Relaxed point defects in PtSr2O4 (Pbam)

Each is one defect in a periodic cell, named by the atoms that it adds and removes. Nearby atoms may have rearranged, and its site needn't be the most stable one. Unless it was free, the lattice is the bulk crystal's, which may come from another functional.

Ag in place of one Sr atom (AgO48Pt12Sr23, charge +1), loosely relaxed in r2SCAN:
84
Lattice="6.0721 -9.9039 0 6.0721 9.9039 0 6.0721 0 9.9686" pbc="T T T"
Pt 9.106 -4.947 0.019
O 3.854 -3.103 0.001
O 6.863 -1.888 0.013
Pt 0.033 -0.024 0.009
Pt 6.071 -0.008 0.003
O 5.402 -8.029 0.082
O 2.194 3.119 0.094
Ag 6.704 -7.079 1.661
O 7.98 -4.405 1.664
Sr 5.664 -3.341 1.662
Sr 2.621 -1.854 1.66
Sr 8.641 -1.76 1.664
O 4.888 -0.497 1.661
O 10.978 -0.501 1.663
O 1.263 0.347 1.658
O 7.26 0.495 1.661
Sr 3.508 1.74 1.663
Sr 9.634 1.888 1.661
Sr 6.531 3.141 1.661
O 10.233 4.442 1.66
O 4.233 4.454 1.661
O 7.893 5.442 1.661
Sr 5.616 6.725 1.661
O 8.27 -6.78 3.233
O 11.479 1.882 3.235
Pt 9.109 -4.946 3.303
O 9.914 -3.093 3.332
O 6.861 -1.888 3.31
O 12.93 -1.892 3.338
Pt 6.07 -0.007 3.32
Pt 12.179 -0.022 3.312
O 5.265 1.871 3.329
O 8.301 3.066 3.333
Pt 9.089 4.946 3.322
O 9.922 6.802 3.324
Sr 12.593 3.228 4.918
Sr 9.568 -8.099 4.979
O 10.288 -5.462 4.975
O 7.922 -4.45 4.971
Sr 5.613 -3.151 4.984
Sr 11.689 -3.186 4.998
Sr 8.645 -1.781 4.981
O 4.881 -0.481 5
O 10.963 -0.465 4.961
O 7.263 0.494 4.99
O 13.356 0.492 4.974
Sr 9.581 1.808 4.969
Sr 6.529 3.157 5.003
O 10.279 4.447 4.985
O 7.911 5.444 5.005
Sr 8.659 8.113 4.984
O 8.305 -6.835 6.624
Pt 9.102 -4.957 6.637
O 9.899 -3.082 6.641
O 12.942 -1.863 6.641
Pt 12.15 0.011 6.635
O 11.344 1.885 6.617
O 6.87 -1.865 6.651
Pt 6.077 0.009 6.656
O 5.272 1.885 6.672
O 8.307 3.067 6.667
Pt 9.101 4.947 6.655
O 9.896 6.822 6.651
O 10.28 -5.457 8.306
O 7.91 -4.46 8.285
O 13.991 -4.452 8.32
Sr 11.684 -3.153 8.309
Sr 8.656 -1.793 8.308
Sr 14.714 -1.779 8.311
O 10.954 -0.481 8.29
O 7.283 0.489 8.318
O 13.334 0.498 8.301
Sr 9.571 1.802 8.312
Sr 15.656 1.806 8.32
Sr 12.602 3.156 8.288
O 10.287 4.439 8.316
Sr 11.684 6.718 8.294
O 10.961 9.434 8.329
Sr 12.594 -6.679 8.373
O 15.982 -3.094 9.961
O 11.336 1.871 9.964
O 14.374 3.065 9.957
Pt 15.16 4.946 9.967
O 12.931 8.009 9.954

Ag in place of one Sr atom (AgO48Pt12Sr23, charge -3, atomic moments summing to 1.8 μB), loosely relaxed in r2SCAN:
84
Lattice="6.0721 -9.9039 0 6.0721 9.9039 0 6.0721 0 9.9686" pbc="T T T"
O 5.285 -8.067 0.004
O 9.904 -3.031 0.029
Pt 12.154 -0.021 0.042
O 2.285 3.109 0.032
O 6.885 8 0.007
Pt 9.135 -4.932 0.05
O 4.825 -0.494 1.464
O 7.317 0.513 1.456
O 10.269 4.446 1.508
O 7.848 5.426 1.486
Sr 5.632 -3.307 1.642
Sr 2.617 -1.855 1.645
Sr 9.646 1.908 1.646
Sr 6.546 3.109 1.64
O 7.304 -9.513 1.674
Ag 6.512 -6.685 1.667
O 7.964 -4.434 1.678
Sr 8.608 -1.727 1.658
O 10.935 -0.5 1.671
Sr 3.426 1.782 1.659
O 4.28 4.47 1.681
Sr 5.617 6.736 1.663
O 8.355 -6.799 3.311
Pt 9.135 -4.933 3.305
O 9.903 -3.027 3.315
O 6.837 -1.91 3.305
O 12.962 -1.911 3.322
Pt 6.054 -0.01 3.31
Pt 12.154 -0.023 3.308
O 11.349 1.838 3.326
O 5.263 1.878 3.318
O 8.285 3.063 3.342
Pt 9.088 4.944 3.334
O 9.93 6.813 3.323
O 7.912 -4.436 4.926
Sr 12.596 3.192 4.86
Sr 9.597 -8.141 4.983
O 10.332 -5.44 4.952
Sr 5.591 -3.157 5.006
Sr 11.681 -3.169 4.977
Sr 8.606 -1.75 4.972
O 10.932 -0.488 4.967
O 13.365 0.474 4.959
Sr 9.556 1.826 5.004
Sr 6.544 3.147 5.031
Sr 8.657 8.071 4.998
O 4.813 -0.502 5.198
O 7.318 0.505 5.182
O 10.337 4.46 5.189
O 7.843 5.446 5.206
O 8.305 -6.828 6.581
Pt 9.102 -4.948 6.581
O 9.89 -3.059 6.609
O 12.936 -1.876 6.637
Pt 12.145 0.003 6.608
O 11.357 1.882 6.61
O 6.858 -1.885 6.682
Pt 6.073 0.005 6.736
O 5.291 1.895 6.708
O 8.295 3.084 6.73
Pt 9.101 4.957 6.748
O 9.898 6.837 6.705
O 10.312 -5.451 8.194
O 7.866 -4.449 8.169
O 10.916 -0.497 8.22
O 13.366 0.5 8.224
Sr 12.594 3.18 8.246
Sr 11.686 -3.187 8.274
Sr 8.652 -1.785 8.3
Sr 14.714 -1.765 8.323
Sr 9.563 1.779 8.314
Sr 15.635 1.78 8.294
Sr 11.683 6.733 8.333
Sr 12.597 -6.709 8.449
O 13.975 -4.435 8.415
O 7.306 0.486 8.398
O 10.34 4.466 8.389
O 10.923 9.409 8.387
Pt 9.083 -4.958 9.872
O 9.924 -3.094 9.916
O 12.913 -1.903 9.941
Pt 12.136 -0.002 9.886
O 11.341 1.881 9.923
O 14.362 3.071 9.893

Ag in place of one Sr atom (AgO128Pt32Sr63, charge -1), loosely relaxed in r2SCAN:
224
Lattice="12.1442 -9.9039 0 12.1442 9.9039 0 0 -9.9039 13.2914" pbc="T T T"
O 14.426 -6.776 0.003
Pt 15.223 -4.923 0.007
O 9.923 -3.087 0.008
O 16.014 -3.029 0.001
O 6.884 -1.885 0.002
O 12.931 -1.898 0.011
Pt 6.071 -0.007 0.005
Pt 12.142 -0.013 0.002
Pt 18.223 0.006 0.001
O 5.256 1.862 0.007
O 8.309 3.065 0.001
Pt 9.11 4.945 0.002
O 9.908 6.824 -0.001
Pt 12.156 9.868 0.009
O 13.353 -9.508 1.661
Sr 15.534 -8.088 1.661
Sr 9.675 -8.031 1.661
Ag 12.622 -6.765 1.661
O 10.238 -5.456 1.661
O 16.419 -5.423 1.661
O 7.891 -4.457 1.662
O 20.066 -4.464 1.662
O 14.071 -4.426 1.661
Sr 11.732 -3.334 1.662
Sr 5.624 -3.171 1.662
Sr 17.779 -3.152 1.662
Sr 2.586 -1.81 1.661
Sr 8.685 -1.802 1.661
Sr 14.717 -1.787 1.661
Sr 20.813 -1.757 1.661
O 4.882 -0.504 1.662
O 10.954 -0.498 1.662
O 17.033 -0.488 1.661
O 23.104 -0.525 1.662
O 7.265 0.486 1.661
O 13.333 0.486 1.661
O 19.416 0.506 1.661
Sr 9.561 1.778 1.662
Sr 15.641 1.781 1.662
Sr 6.508 3.141 1.661
Sr 18.689 3.14 1.661
Sr 12.601 3.15 1.661
O 10.303 4.445 1.662
O 16.375 4.444 1.662
O 13.993 5.428 1.662
Sr 11.689 6.718 1.662
Pt 12.157 -9.939 3.314
O 11.368 -8.076 3.328
O 17.4 -8.041 3.315
O 8.294 -6.832 3.337
O 14.426 -6.776 3.319
Pt 9.083 -4.952 3.325
Pt 15.222 -4.923 3.315
O 3.846 -3.09 3.328
O 9.922 -3.088 3.315
O 22.052 -3.079 3.324
O 16.014 -3.029 3.322
O 0.811 -1.925 3.326
O 6.883 -1.884 3.321
O 12.931 -1.898 3.312
O 19.039 -1.867 3.325
Pt 6.071 -0.007 3.318
Pt 12.142 -0.013 3.321
Pt 18.223 0.005 3.322
O 11.342 1.869 3.326
O 17.408 1.876 3.33
O 8.309 3.065 3.322
O 14.377 3.061 3.327
Pt 9.11 4.945 3.322
Pt 15.183 4.939 3.326
Sr 12.6 -6.709 4.859
Sr 11.689 -13.081 4.988
O 10.956 -10.413 4.987
O 7.266 -9.406 4.992
O 13.348 -9.43 4.977
Sr 9.574 -8.124 4.975
Sr 15.627 -8.114 4.971
Sr 6.527 -6.739 4.99
Sr 18.67 -6.747 4.976
O 4.228 -5.456 4.99
O 10.281 -5.445 4.982
O 16.399 -5.432 4.997
O 1.845 -4.468 4.988
O 20.064 -4.463 4.983
O 7.9 -4.449 5.007
O 14.016 -4.429 4.973
Sr 5.619 -3.167 4.987
Sr 11.69 -3.173 4.981
Sr 17.769 -3.159 4.984
Sr 2.582 -1.792 4.982
Sr 8.655 -1.795 4.979
Sr 14.721 -1.791 4.977
Sr 20.805 -1.784 4.987
O 4.881 -0.5 4.984
O 10.952 -0.505 4.988
O 17.031 -0.493 4.989
O 7.267 0.492 4.982
O 13.337 0.488 4.987
Sr 9.566 1.779 4.99
Sr 15.636 1.78 4.995
Sr 12.601 3.156 4.996
O 10.302 4.447 4.985
O 9.908 -12.982 6.649
O 12.948 -11.787 6.648
Pt 12.149 -9.905 6.636
O 11.355 -8.023 6.616
O 17.414 -8.028 6.637
O 8.307 -6.833 6.647
O 14.372 -6.814 6.613
O 20.453 -6.837 6.645
Pt 9.102 -4.952 6.649
Pt 21.254 -4.957 6.645
Pt 15.188 -4.944 6.637
O 3.839 -3.078 6.649
O 9.91 -3.075 6.646
O 15.99 -3.062 6.648
O 6.878 -1.876 6.647
O 12.944 -1.881 6.647
O 19.027 -1.874 6.649
Pt 6.074 0 6.642
Pt 6.074 -9.903 6.652
O 5.265 -8.028 6.657
Pt 3.036 -4.956 6.652
Pt 12.145 -0.002 6.65
O 11.345 1.877 6.657
O 14.375 3.071 6.66
O 13.988 -14.357 8.311
Sr 11.689 -13.073 8.308
Sr 8.655 -11.687 8.309
Sr 14.725 -11.688 8.307
O 10.952 -10.397 8.302
O 17.024 -10.397 8.302
O 7.269 -9.406 8.312
O 13.34 -9.406 8.304
O 19.413 -9.405 8.302
Sr 3.487 -8.11 8.326
Sr 9.576 -8.115 8.295
Sr 15.632 -8.108 8.288
Sr 21.72 -8.115 8.32
Sr 6.531 -6.742 8.313
Sr 12.603 -6.736 8.266
Sr 18.675 -6.741 8.3
O 4.231 -5.451 8.309
O 10.301 -5.452 8.307
O 22.446 -5.452 8.307
O 16.374 -5.45 8.304
O 7.914 -4.458 8.315
O 13.988 -4.453 8.303
O 20.059 -4.458 8.3
Sr 5.618 -3.166 8.309
Sr 11.689 -3.169 8.307
Sr 17.762 -3.166 8.306
Sr 8.655 -1.783 8.304
Sr 14.725 -1.784 8.307
O 10.952 -0.493 8.313
O 17.024 -0.495 8.312
O 13.34 0.497 8.311
Sr 12.603 3.168 8.348
Pt 15.188 -14.848 9.976
O 9.91 -12.979 9.968
O 15.99 -12.966 9.966
O 6.878 -11.781 9.968
O 12.945 -11.784 9.968
Pt 6.074 -9.905 9.972
Pt 12.145 -9.906 9.964
Pt 18.219 -9.901 9.962
O 5.27 -8.029 9.976
O 11.345 -8.026 9.957
O 17.409 -8.027 9.956
O 23.5 -8.023 9.998
O 2.228 -6.815 10.001
O 8.309 -6.837 9.969
O 14.375 -6.832 9.954
O 20.451 -6.832 9.967
Pt 9.11 -4.958 9.97
Pt 15.18 -4.955 9.963
Pt 21.247 -4.952 9.966
O 9.908 -3.078 9.965
O 15.983 -3.077 9.966
O 6.882 -1.873 9.965
O 12.947 -1.884 9.967
Pt 12.148 -0.002 9.979
O 10.281 -15.349 11.633
O 7.9 -14.353 11.607
O 14.017 -14.334 11.64
Sr 5.618 -13.071 11.628
Sr 11.69 -13.077 11.634
Sr 17.769 -13.063 11.631
Sr 8.655 -11.7 11.635
Sr 14.722 -11.694 11.636
O 4.881 -10.405 11.63
O 10.952 -10.408 11.626
O 17.031 -10.396 11.625
O 1.204 -9.43 11.638
O 7.267 -9.413 11.632
O 13.337 -9.416 11.628
O 19.41 -9.405 11.622
Sr 3.483 -8.115 11.643
Sr 9.566 -8.125 11.625
Sr 15.636 -8.123 11.619
Sr 21.718 -8.124 11.64
Sr 6.526 -6.748 11.637
Sr 12.602 -6.748 11.617
Sr 18.671 -6.739 11.622
O 10.302 -5.457 11.63
O 16.372 -5.456 11.624
O 4.255 -5.432 11.616
O 7.92 -4.463 11.632
O 13.989 -4.468 11.627
Sr 11.689 -3.178 11.627
Sr 8.661 -1.784 11.627
Sr 14.726 -1.792 11.632
O 10.955 -0.509 11.627
Sr 12.6 -16.613 11.755
O 11.368 -17.98 13.286
Pt 9.083 -14.855 13.289
O 3.846 -12.994 13.287
O 19.039 -11.77 13.29
O 11.342 -8.035 13.287
O 17.408 -8.027 13.283
O 14.378 -6.842 13.287
O 20.439 -6.831 13.277
Pt 15.183 -4.964 13.289
O 12.955 -1.925 13.289

Ag in place of one Sr atom (AgO128Pt32Sr63, charge -2, atomic moments summing to 0.8 μB), relaxed in r2SCAN:
224
Lattice="12.1442 -9.9039 0 12.1442 9.9039 0 0 -9.9039 13.2914" pbc="T T T"
O 14.433 -6.779 0.003
Pt 15.226 -4.925 0.008
O 9.924 -3.088 0.005
O 16.014 -3.03 0.003
O 6.883 -1.886 0.002
O 12.932 -1.903 0.013
O 19.04 -1.869 -0.001
Pt 6.072 -0.009 0.005
Pt 12.146 -0.015 0.005
Pt 18.227 0.005 0.001
O 5.259 1.863 0.008
O 8.313 3.061 0.002
Pt 9.111 4.944 0.003
O 9.907 6.824 0.001
Pt 12.159 9.868 0.011
O 16.384 4.442 1.649
O 13.99 5.427 1.648
O 13.36 -9.51 1.661
Sr 15.536 -8.093 1.661
Sr 9.685 -8.022 1.661
Ag 12.626 -6.748 1.661
O 10.246 -5.458 1.658
O 16.425 -5.424 1.663
O 7.895 -4.461 1.658
O 20.061 -4.464 1.66
O 14.069 -4.435 1.663
Sr 11.73 -3.337 1.662
Sr 5.625 -3.176 1.661
Sr 17.78 -3.151 1.663
Sr 2.586 -1.815 1.661
Sr 8.686 -1.806 1.661
Sr 14.717 -1.785 1.661
Sr 20.816 -1.751 1.661
O 4.879 -0.506 1.661
O 10.951 -0.502 1.659
O 17.034 -0.487 1.658
O 23.102 -0.523 1.661
O 7.271 0.484 1.662
O 13.345 0.485 1.66
O 19.423 0.506 1.659
Sr 9.566 1.772 1.661
Sr 15.648 1.782 1.66
Sr 6.511 3.142 1.66
Sr 18.7 3.138 1.66
Sr 12.608 3.151 1.66
O 10.31 4.442 1.66
Sr 11.69 6.714 1.661
Pt 12.16 -9.94 3.311
O 11.374 -8.075 3.329
O 17.404 -8.041 3.312
O 8.3 -6.835 3.34
O 14.433 -6.779 3.319
Pt 9.089 -4.954 3.333
Pt 15.226 -4.924 3.314
O 3.848 -3.091 3.326
O 9.924 -3.088 3.317
O 22.051 -3.079 3.321
O 16.014 -3.028 3.321
O 0.81 -1.928 3.325
O 6.883 -1.888 3.32
O 12.932 -1.902 3.31
O 19.04 -1.867 3.325
Pt 6.073 -0.009 3.315
Pt 12.146 -0.014 3.317
Pt 18.227 0.006 3.322
O 11.349 1.869 3.323
O 17.414 1.878 3.33
O 8.314 3.062 3.318
O 14.383 3.059 3.325
Pt 9.111 4.944 3.318
Pt 15.186 4.938 3.323
Sr 12.605 -6.708 4.858
Sr 11.688 -13.084 4.987
O 10.955 -10.414 4.98
O 7.272 -9.406 4.997
O 13.357 -9.433 4.967
Sr 9.579 -8.123 4.975
Sr 15.632 -8.119 4.969
Sr 6.532 -6.737 4.992
Sr 18.676 -6.748 4.973
O 4.234 -5.455 5
O 10.292 -5.446 5.003
O 16.408 -5.432 4.99
O 1.844 -4.471 4.996
O 20.062 -4.464 4.976
O 7.896 -4.449 5.019
O 14.015 -4.43 4.964
Sr 5.618 -3.169 4.989
Sr 11.689 -3.173 4.982
Sr 17.77 -3.158 4.983
Sr 2.582 -1.799 4.981
Sr 8.655 -1.797 4.979
Sr 14.72 -1.789 4.977
Sr 20.807 -1.784 4.986
O 4.878 -0.502 4.974
O 10.952 -0.505 4.982
O 17.03 -0.491 4.991
O 7.273 0.491 4.972
O 13.345 0.486 4.981
Sr 9.574 1.778 4.988
Sr 15.641 1.784 4.995
Sr 12.61 3.153 4.996
O 10.309 4.445 4.977
O 9.908 -12.983 6.648
O 12.948 -11.792 6.645
Pt 12.154 -9.906 6.629
O 11.362 -8.023 6.612
O 17.418 -8.026 6.633
O 14.378 -6.816 6.609
O 20.459 -6.84 6.644
Pt 21.256 -4.959 6.645
Pt 15.19 -4.943 6.631
O 15.991 -3.061 6.645
O 6.877 -1.877 6.646
O 12.946 -1.883 6.648
O 19.027 -1.876 6.649
Pt 6.075 0 6.638
Pt 6.077 -9.903 6.654
O 5.27 -8.027 6.66
O 8.312 -6.834 6.651
Pt 3.038 -4.956 6.661
Pt 9.104 -4.951 6.652
O 3.84 -3.077 6.654
O 9.909 -3.073 6.65
Pt 12.149 -0.003 6.652
O 11.351 1.878 6.658
O 14.38 3.069 6.666
O 13.984 -14.358 8.325
Sr 11.689 -13.073 8.308
Sr 8.657 -11.688 8.308
Sr 14.723 -11.688 8.308
O 10.954 -10.397 8.289
O 17.023 -10.397 8.304
O 7.275 -9.406 8.314
O 13.349 -9.408 8.294
O 19.418 -9.406 8.303
Sr 3.491 -8.111 8.328
Sr 9.584 -8.117 8.293
Sr 15.638 -8.108 8.286
Sr 21.727 -8.116 8.321
Sr 6.535 -6.739 8.314
Sr 12.609 -6.739 8.262
Sr 18.681 -6.743 8.299
O 4.237 -5.451 8.325
O 10.308 -5.453 8.306
O 22.452 -5.452 8.313
O 16.379 -5.45 8.298
O 7.909 -4.457 8.314
O 13.988 -4.456 8.298
O 20.054 -4.459 8.304
Sr 5.619 -3.166 8.311
Sr 11.689 -3.168 8.308
Sr 17.762 -3.169 8.306
Sr 8.654 -1.781 8.306
Sr 14.724 -1.786 8.306
O 10.952 -0.493 8.325
O 17.021 -0.496 8.312
O 13.349 0.496 8.322
Sr 12.607 3.166 8.352
Pt 15.189 -14.847 9.983
O 9.91 -12.977 9.966
O 15.99 -12.965 9.969
O 6.878 -11.782 9.967
O 12.946 -11.786 9.968
Pt 6.075 -9.905 9.972
Pt 12.149 -9.906 9.964
Pt 18.221 -9.902 9.966
O 5.274 -8.027 9.977
O 11.351 -8.025 9.956
O 17.414 -8.026 9.957
O 23.507 -8.024 10.001
O 2.233 -6.816 10.004
O 8.314 -6.84 9.969
O 14.38 -6.835 9.953
O 20.457 -6.835 9.966
Pt 9.112 -4.959 9.97
Pt 15.183 -4.957 9.962
Pt 21.249 -4.952 9.966
O 9.908 -3.079 9.967
O 15.984 -3.078 9.965
O 6.882 -1.875 9.969
O 12.948 -1.889 9.97
Pt 12.154 -0.003 9.984
O 10.294 -15.351 11.616
O 7.896 -14.352 11.598
O 14.016 -14.335 11.644
Sr 5.621 -13.074 11.627
Sr 11.69 -13.077 11.633
Sr 17.768 -13.062 11.633
Sr 8.655 -11.701 11.635
Sr 14.721 -11.693 11.638
O 4.88 -10.406 11.63
O 10.95 -10.409 11.634
O 17.028 -10.397 11.632
O 1.213 -9.433 11.645
O 7.272 -9.414 11.633
O 13.346 -9.418 11.636
O 19.418 -9.405 11.628
Sr 3.487 -8.118 11.644
Sr 9.573 -8.127 11.625
Sr 15.642 -8.126 11.62
Sr 21.724 -8.125 11.639
Sr 12.607 -6.751 11.617
Sr 6.531 -6.748 11.637
Sr 18.676 -6.737 11.622
O 10.308 -5.459 11.634
O 16.381 -5.458 11.622
O 4.262 -5.432 11.618
O 7.917 -4.464 11.635
O 13.985 -4.469 11.624
Sr 11.688 -3.181 11.629
Sr 8.663 -1.783 11.628
Sr 14.725 -1.795 11.632
O 10.956 -0.511 11.631
Sr 12.605 -16.612 11.756
O 11.374 -17.979 13.285
Pt 9.089 -14.857 13.28
O 3.848 -12.993 13.284
O 11.348 -8.035 13.289
O 17.414 -8.026 13.282
O 14.384 -6.844 13.284
O 20.445 -6.835 13.273
Pt 15.186 -4.965 13.283
O 12.954 -1.927 13.288

Ag in place of one Sr atom (AgO128Pt32Sr63, atomic moments summing to 0.9 μB), relaxed in r2SCAN:
224
Lattice="12.1442 -9.9039 0 12.1442 9.9039 0 0 -9.9039 13.2914" pbc="T T T"
Pt 9.088 -4.953 0.002
Pt 15.196 -4.939 0.02
O 9.916 -3.089 0.01
O 6.881 -1.876 0.001
O 12.939 -1.9 0.014
Pt 0.037 -0.027 0.013
Pt 6.073 -0.003 0.002
Pt 12.147 -0.015 0.001
Pt 18.23 0.001 0
O 5.266 1.877 0.005
Pt 9.115 4.946 0
O 11.454 -8.032 0.067
O 14.355 -6.783 0.083
O 13.407 -9.547 1.662
Sr 15.639 -8.149 1.661
Sr 9.643 -8.022 1.661
Ag 12.761 -7.057 1.661
O 10.238 -5.462 1.661
O 16.397 -5.437 1.661
O 7.893 -4.458 1.662
O 20.071 -4.459 1.661
O 14.06 -4.407 1.661
Sr 11.726 -3.33 1.661
Sr 5.633 -3.174 1.662
Sr 17.783 -3.156 1.662
Sr 2.592 -1.851 1.661
Sr 8.685 -1.795 1.661
Sr 14.718 -1.791 1.661
Sr 20.816 -1.76 1.661
O 4.883 -0.509 1.661
O 10.96 -0.502 1.661
O 17.04 -0.499 1.661
O 23.126 -0.511 1.662
O 7.265 0.491 1.662
O 13.338 0.481 1.661
O 19.424 0.503 1.661
Sr 9.571 1.774 1.661
Sr 15.643 1.777 1.661
Sr 12.606 3.145 1.661
Sr 18.678 3.142 1.661
Sr 6.538 3.162 1.661
O 10.305 4.445 1.661
O 16.376 4.442 1.661
O 13.993 5.428 1.661
Sr 11.685 6.71 1.662
O 14.353 -6.782 3.238
Pt 12.182 -9.931 3.311
O 11.453 -8.033 3.256
O 17.409 -8.026 3.317
O 8.303 -6.838 3.329
Pt 9.088 -4.953 3.321
Pt 15.195 -4.939 3.302
O 3.853 -3.094 3.333
O 9.916 -3.089 3.313
O 16.005 -3.078 3.327
O 22.059 -3.078 3.325
O 0.797 -1.909 3.336
O 6.881 -1.876 3.323
O 12.939 -1.9 3.309
O 19.038 -1.876 3.325
Pt 6.073 -0.003 3.322
Pt 12.147 -0.015 3.322
Pt 18.23 0 3.323
O 11.346 1.864 3.326
O 17.414 1.87 3.328
O 8.316 3.066 3.323
O 14.382 3.059 3.326
Pt 9.115 4.946 3.323
Pt 15.186 4.936 3.327
Sr 12.597 -6.675 4.896
Sr 11.689 -13.089 4.994
O 10.967 -10.384 4.964
O 7.276 -9.406 4.99
O 13.366 -9.419 4.97
Sr 9.588 -8.105 4.962
Sr 15.632 -8.099 4.968
Sr 6.529 -6.744 4.987
Sr 18.683 -6.744 4.982
O 4.229 -5.459 4.992
O 16.378 -5.457 4.977
O 10.289 -5.449 4.975
O 1.85 -4.468 4.989
O 7.906 -4.454 5.003
O 20.068 -4.462 4.986
O 14 -4.44 4.966
Sr 5.627 -3.173 4.99
Sr 11.685 -3.157 4.979
Sr 17.773 -3.167 4.988
Sr 2.591 -1.795 4.986
Sr 8.654 -1.793 4.981
Sr 14.723 -1.793 4.979
Sr 20.807 -1.783 4.986
O 4.878 -0.491 4.983
O 10.957 -0.506 4.991
O 17.037 -0.5 4.985
O 7.265 0.495 4.981
O 13.34 0.484 4.989
Sr 9.573 1.776 4.991
Sr 15.64 1.777 4.994
Sr 12.606 3.152 4.992
O 10.305 4.446 4.986
O 9.911 -12.982 6.649
O 12.949 -11.781 6.644
Pt 6.079 -9.905 6.649
Pt 12.158 -9.898 6.63
O 11.362 -8.014 6.602
O 17.407 -8.027 6.632
O 8.32 -6.844 6.635
O 14.369 -6.821 6.604
Pt 9.109 -4.957 6.645
Pt 21.259 -4.959 6.648
Pt 15.184 -4.949 6.631
O 3.843 -3.08 6.65
O 9.909 -3.079 6.647
O 15.99 -3.072 6.643
O 6.878 -1.873 6.648
O 12.95 -1.881 6.648
O 19.028 -1.878 6.648
Pt 6.073 0.002 6.642
O 5.27 -8.031 6.655
O 20.46 -6.839 6.65
Pt 3.039 -4.958 6.653
Pt 12.149 -0.004 6.654
O 11.349 1.874 6.658
O 14.38 3.069 6.659
O 13.993 -14.361 8.316
Sr 11.692 -13.072 8.31
Sr 8.657 -11.688 8.309
Sr 14.73 -11.691 8.308
O 10.961 -10.395 8.29
O 17.028 -10.399 8.306
O 7.269 -9.407 8.313
O 13.342 -9.406 8.297
O 19.413 -9.406 8.302
Sr 3.49 -8.113 8.321
Sr 9.582 -8.119 8.292
Sr 15.635 -8.112 8.292
Sr 21.726 -8.118 8.322
Sr 6.536 -6.75 8.308
Sr 12.606 -6.739 8.278
Sr 18.68 -6.749 8.305
O 4.228 -5.453 8.319
O 10.307 -5.455 8.304
O 16.372 -5.453 8.294
O 22.451 -5.455 8.31
O 7.92 -4.464 8.308
O 13.993 -4.457 8.298
O 20.064 -4.464 8.306
Sr 5.621 -3.169 8.309
Sr 11.692 -3.168 8.306
Sr 17.765 -3.169 8.307
Sr 8.657 -1.783 8.305
Sr 14.729 -1.787 8.306
O 10.961 -0.491 8.325
O 17.028 -0.495 8.309
O 13.342 0.497 8.317
Sr 12.606 3.164 8.336
Pt 15.184 -14.853 9.983
O 9.909 -12.982 9.967
O 15.99 -12.976 9.97
O 6.878 -11.778 9.967
O 12.95 -11.784 9.967
Pt 6.073 -9.903 9.972
Pt 12.15 -9.906 9.961
Pt 18.223 -9.904 9.965
O 5.263 -8.028 9.981
O 11.349 -8.029 9.955
O 17.414 -8.031 9.958
O 23.506 -8.014 10.012
O 2.225 -6.822 10.009
O 8.316 -6.839 9.963
O 14.38 -6.835 9.955
O 20.463 -6.844 9.979
Pt 9.115 -4.959 9.966
Pt 15.184 -4.958 9.96
Pt 21.253 -4.956 9.969
O 9.911 -3.078 9.965
O 15.987 -3.08 9.964
O 6.884 -1.877 9.967
O 12.949 -1.877 9.971
Pt 12.158 0.006 9.984
O 10.289 -15.353 11.639
O 7.906 -14.358 11.611
O 14 -14.344 11.648
Sr 5.626 -13.077 11.626
Sr 11.685 -13.061 11.636
Sr 17.773 -13.07 11.627
Sr 8.654 -11.698 11.633
Sr 14.723 -11.696 11.634
O 4.878 -10.395 11.631
O 10.957 -10.41 11.623
O 17.037 -10.404 11.63
O 1.221 -9.419 11.645
O 7.265 -9.409 11.633
O 13.34 -9.42 11.625
O 19.421 -9.406 11.624
Sr 3.489 -8.099 11.646
Sr 9.573 -8.128 11.624
Sr 15.64 -8.127 11.621
Sr 12.606 -6.752 11.621
Sr 6.54 -6.744 11.631
Sr 18.673 -6.744 11.626
O 4.235 -5.456 11.636
O 10.305 -5.458 11.628
O 16.374 -5.459 11.622
O 7.924 -4.462 11.628
O 13.994 -4.468 11.625
Sr 11.689 -3.186 11.621
Sr 8.663 -1.783 11.628
Sr 14.735 -1.796 11.628
Sr 12.597 -16.579 11.717
Sr 21.732 -8.105 11.652
O 10.966 -0.48 11.65
O 3.853 -12.998 13.282
O 16.005 -12.981 13.286
O 19.038 -11.779 13.29
O 11.347 -8.039 13.287
O 17.414 -8.033 13.285
O 8.316 -6.838 13.29
O 14.383 -6.844 13.287
O 20.447 -6.838 13.285
Pt 15.186 -4.968 13.287
O 9.914 -3.078 13.29
O 12.94 -1.909 13.279
